Relaxed structures: R-3m RbNdO2(0001) on R-3m BaNiF6(11-20)

8 cells of RbNdO2(0001) on 3 of BaNiF6(11-20), with [1-210] along [0001]; the film is strained by −0.3% and −4.9% in the plane and +2.1% along its normal. The learned potential PET-MAD placed the film on the substrate, for up to three pairs of terminations. DFT then relaxed up to 6 Å on each side of the interface, with the rest of the substrate held and the rest of the film rigid, and the same atoms of each slab alone.

The interface (15 Ba, 90 F, 24 Nd, 15 Ni, 48 O and 24 Rb atoms), relaxed in r2SCAN+rVV10:
216
Lattice="3.3347 6.0555 0 -10.9962 6.0555 0 0 0 53.76" pbc="T T F"
F -2.017 3.671 7.426
F -8.236 9.726 7.426
F -3.459 9.726 7.426
F -4.24 2.413 7.451
F 0.537 2.413 7.451
F -5.682 8.469 7.451
F -2.332 1.426 8.616
F -8.551 7.481 8.616
F -3.774 7.481 8.616
Ni -3.11 3.034 8.651
Ni 1.667 3.034 8.651
F -3.887 4.644 8.652
F 0.89 4.644 8.652
Ni -4.552 9.09 8.651
F -5.329 10.699 8.652
Ba 0 0.008 8.797
Ba -6.219 6.064 8.797
Ba -1.442 6.064 8.797
F -4.213 2.427 9.938
F 0.563 2.427 9.938
F -1.971 3.627 9.915
F -5.656 8.482 9.938
F -8.19 9.682 9.915
F -3.414 9.682 9.915
F -9.743 5.481 11.149
F -4.966 5.481 11.149
F -0.189 5.481 11.149
F -7.488 6.649 11.14
F -2.711 6.649 11.14
F 2.066 6.649 11.14
Ba -5.5 3.031 12.348
Ba -0.723 3.031 12.348
Ba -6.942 9.086 12.348
F -7.864 4.447 12.368
F -3.087 4.447 12.368
F 1.69 4.447 12.368
Ni -8.609 6.06 12.389
Ni -3.832 6.06 12.389
Ni 0.945 6.06 12.389
F -9.353 7.672 12.386
F -4.576 7.672 12.386
F 0.201 7.672 12.386
F -9.745 5.472 13.624
F -4.968 5.472 13.624
F -0.191 5.472 13.624
F -7.47 6.639 13.624
F -2.693 6.639 13.624
F 2.083 6.639 13.624
F -4.247 2.445 14.771
F 0.53 2.445 14.771
F -1.972 3.611 14.771
F -5.689 8.5 14.771
F -8.192 9.666 14.771
F -3.415 9.666 14.771
Ba 0 0 16.01
F -2.368 1.41 16.01
Ni -3.11 3.028 16.01
Ni 1.667 3.028 16.01
F -3.851 4.645 16.01
F 0.926 4.645 16.01
Ba -6.219 6.056 16.01
Ba -1.442 6.056 16.01
F -8.587 7.466 16.01
F -3.811 7.466 16.01
Ni -4.552 9.083 16.01
F -5.293 10.701 16.01
F -4.247 2.445 17.248
F 0.53 2.445 17.248
F -1.972 3.611 17.248
F -5.689 8.5 17.248
F -8.192 9.666 17.248
F -3.415 9.666 17.248
F -9.745 5.472 18.395
F -4.968 5.472 18.395
F -0.191 5.472 18.395
F -7.47 6.639 18.395
F -2.693 6.639 18.395
F 2.083 6.639 18.395
Ba -5.495 3.025 19.632
Ba -0.719 3.039 19.632
F -7.845 4.435 19.642
Ni -8.607 6.048 19.629
Ni -3.825 6.052 19.634
Ni 0.947 6.062 19.638
Ba -6.94 9.073 19.618
F -3.069 4.436 19.656
F 1.71 4.449 19.671
F -9.373 7.661 19.669
F -4.581 7.665 19.65
F 0.188 7.675 19.653
F -9.732 5.414 20.879
F -4.945 5.438 20.895
F -0.172 5.452 20.906
F -7.483 6.66 20.885
F -2.688 6.662 20.882
F 2.077 6.692 20.89
F -5.639 8.488 22.11
F -3.413 9.672 22.203
F -4.161 2.395 22.28
F 0.551 2.479 22.273
F -1.999 3.65 22.271
F -8.21 9.665 22.283
Ba -10.962 6.057 23.041
Ba -6.237 6.068 23.085
Ba -1.461 6.062 23.13
F -3.753 7.402 23.43
Ni -4.556 9.042 23.422
F -8.544 7.399 23.539
F -5.37 10.695 23.513
F -2.171 1.379 23.616
Ni -3.062 3.01 23.557
F -3.968 4.631 23.644
Ni -9.32 9.074 23.555
F 0.875 4.7 23.655
F -5.691 8.33 24.605
F -3.506 9.688 24.737
F 0.561 2.319 24.805
F -1.983 3.763 24.83
F -0.76 8.282 24.821
F -8.213 9.741 24.826
Rb -1.532 1.698 26.521
Rb -4.867 4.119 26.535
Rb -5.922 10.266 26.468
Rb 0.653 4.463 26.573
O 2.541 5.749 28.633
O 0.865 2.758 28.725
O -8.158 5.667 28.72
O -0.875 5.699 28.723
O -2.654 2.736 28.826
O -4.54 5.678 28.766
O -6.439 8.835 28.787
O -2.842 8.879 28.81
Nd -9.95 6.732 29.747
Nd -6.355 6.739 29.729
Nd -2.74 6.751 29.673
Nd -8.28 9.766 29.834
Nd -0.866 3.719 29.949
Nd 0.806 6.734 29.927
Nd -4.43 3.733 30.03
Nd -4.671 9.772 29.964
O -8.198 7.731 31.066
O -4.579 7.705 31.102
O -6.552 10.804 31.147
O -0.739 1.663 31.164
O 0.925 4.713 31.193
O -6.27 4.778 31.217
O -2.651 4.788 31.183
O -1.027 7.711 31.173
Rb -2.575 2.698 33.196
Rb 1.007 2.698 33.196
Rb -8.074 5.725 33.196
Rb -4.491 5.725 33.196
Rb -0.908 5.725 33.196
Rb 2.675 5.725 33.196
Rb -6.406 8.753 33.196
Rb -2.823 8.753 33.196
O -4.427 3.718 35.283
O -0.844 3.718 35.283
O -9.925 6.745 35.283
O -6.342 6.745 35.283
O -2.76 6.745 35.283
O 0.823 6.745 35.283
O -8.258 9.773 35.283
O -4.675 9.773 35.283
Nd -0.742 1.687 36.526
Nd -6.24 4.714 36.526
Nd -2.657 4.714 36.526
Nd 0.925 4.714 36.526
Nd -8.155 7.742 36.526
Nd -4.573 7.742 36.526
Nd -0.99 7.742 36.526
Nd -6.488 10.77 36.526
O -2.554 2.685 37.769
O 1.029 2.685 37.769
O -8.052 5.713 37.769
O -4.469 5.713 37.769
O -0.887 5.713 37.769
O 2.696 5.713 37.769
O -6.385 8.741 37.769
O -2.802 8.741 37.769
Rb -4.408 3.707 39.855
Rb -0.825 3.707 39.855
Rb -9.906 6.735 39.855
Rb -6.324 6.735 39.855
Rb -2.741 6.735 39.855
Rb 0.842 6.735 39.855
Rb -8.239 9.762 39.855
Rb -4.656 9.762 39.855
O -6.211 4.651 41.825
O -2.629 4.651 41.825
O 0.954 4.651 41.825
O -6.459 10.707 41.825
O -0.727 1.746 41.94
O -8.14 7.802 41.94
O -4.558 7.802 41.94
O -0.975 7.802 41.94
Nd -8.028 5.704 43.044
Nd -4.445 5.704 43.044
Nd -0.863 5.704 43.044
Nd 2.72 5.704 43.044
Nd -2.537 2.677 43.331
Nd 1.046 2.677 43.331
Nd -6.368 8.732 43.331
Nd -2.785 8.732 43.331
O -9.828 6.628 44.308
O -6.245 6.628 44.308
O -2.662 6.628 44.308
O 0.92 6.628 44.308
O -4.353 3.789 44.515
O -0.77 3.789 44.515
O -8.184 9.845 44.515
O -4.601 9.845 44.515
Rb -6.177 4.901 46.326
Rb -2.594 4.901 46.326
Rb 0.989 4.901 46.326
Rb -6.425 10.957 46.326

The strained slab of R-3m RbNdO2(0001) alone (24 Nd, 48 O and 24 Rb atoms), relaxed in r2SCAN+rVV10:
96
Lattice="3.3347 6.0555 0 -10.9962 6.0555 0 0 0 33.6" pbc="T T F"
Rb -6.279 4.544 7.142
Rb -2.696 4.544 7.142
Rb 0.886 4.544 7.142
Rb -6.527 10.599 7.142
O -8.094 5.629 8.849
O -4.511 5.629 8.849
O -0.928 5.629 8.849
O 2.654 5.629 8.849
O -2.617 2.794 9.027
O 0.966 2.794 9.027
O -6.447 8.85 9.027
O -2.865 8.85 9.027
Nd -9.913 6.752 10.038
Nd -6.33 6.752 10.039
Nd -2.747 6.752 10.038
Nd 0.835 6.752 10.039
Nd -4.42 3.709 10.283
Nd -0.838 3.709 10.283
Nd -8.251 9.765 10.283
Nd -4.668 9.765 10.283
O -0.726 1.617 11.342
O -8.14 7.672 11.342
O -4.557 7.672 11.342
O -0.974 7.672 11.342
O -6.234 4.771 11.44
O -2.651 4.771 11.44
O 0.932 4.771 11.44
O -6.482 10.826 11.44
Rb -2.545 2.691 13.471
Rb 1.038 2.691 13.471
Rb -8.043 5.719 13.471
Rb -4.46 5.719 13.471
Rb -0.877 5.719 13.471
Rb 2.705 5.719 13.471
Rb -6.375 8.747 13.471
Rb -2.793 8.747 13.471
O -4.396 3.712 15.558
O -0.814 3.712 15.558
O -9.895 6.739 15.558
O -6.312 6.739 15.558
O -2.729 6.739 15.558
O 0.854 6.739 15.558
O -8.227 9.767 15.558
O -4.644 9.767 15.558
Nd -0.711 1.68 16.801
Nd -6.209 4.708 16.801
Nd -2.627 4.708 16.801
Nd 0.956 4.708 16.801
Nd -8.125 7.736 16.801
Nd -4.542 7.736 16.801
Nd -0.959 7.736 16.801
Nd -6.457 10.764 16.801
O -2.523 2.679 18.044
O 1.059 2.679 18.044
O -8.021 5.707 18.044
O -4.439 5.707 18.044
O -0.856 5.707 18.044
O 2.727 5.707 18.044
O -6.354 8.735 18.044
O -2.771 8.735 18.044
Rb -4.378 3.701 20.129
Rb -0.795 3.701 20.129
Rb -9.876 6.728 20.129
Rb -6.293 6.728 20.129
Rb -2.71 6.728 20.129
Rb 0.873 6.728 20.129
Rb -8.208 9.756 20.129
Rb -4.625 9.756 20.129
O -6.181 4.645 22.099
O -2.598 4.645 22.099
O 0.985 4.645 22.099
O -6.429 10.7 22.099
O -0.696 1.74 22.215
O -8.11 7.795 22.215
O -4.527 7.795 22.215
O -0.944 7.795 22.215
Nd -7.997 5.698 23.319
Nd -4.415 5.698 23.319
Nd -0.832 5.698 23.319
Nd 2.751 5.698 23.319
Nd -2.506 2.671 23.606
Nd 1.076 2.671 23.606
Nd -6.337 8.726 23.606
Nd -2.754 8.726 23.606
O -9.797 6.622 24.583
O -6.214 6.622 24.583
O -2.631 6.622 24.583
O 0.951 6.622 24.583
O -4.322 3.783 24.79
O -0.739 3.783 24.79
O -8.153 9.839 24.79
O -4.57 9.839 24.79
Rb -6.146 4.895 26.601
Rb -2.563 4.895 26.601
Rb 1.019 4.895 26.601
Rb -6.394 10.951 26.601
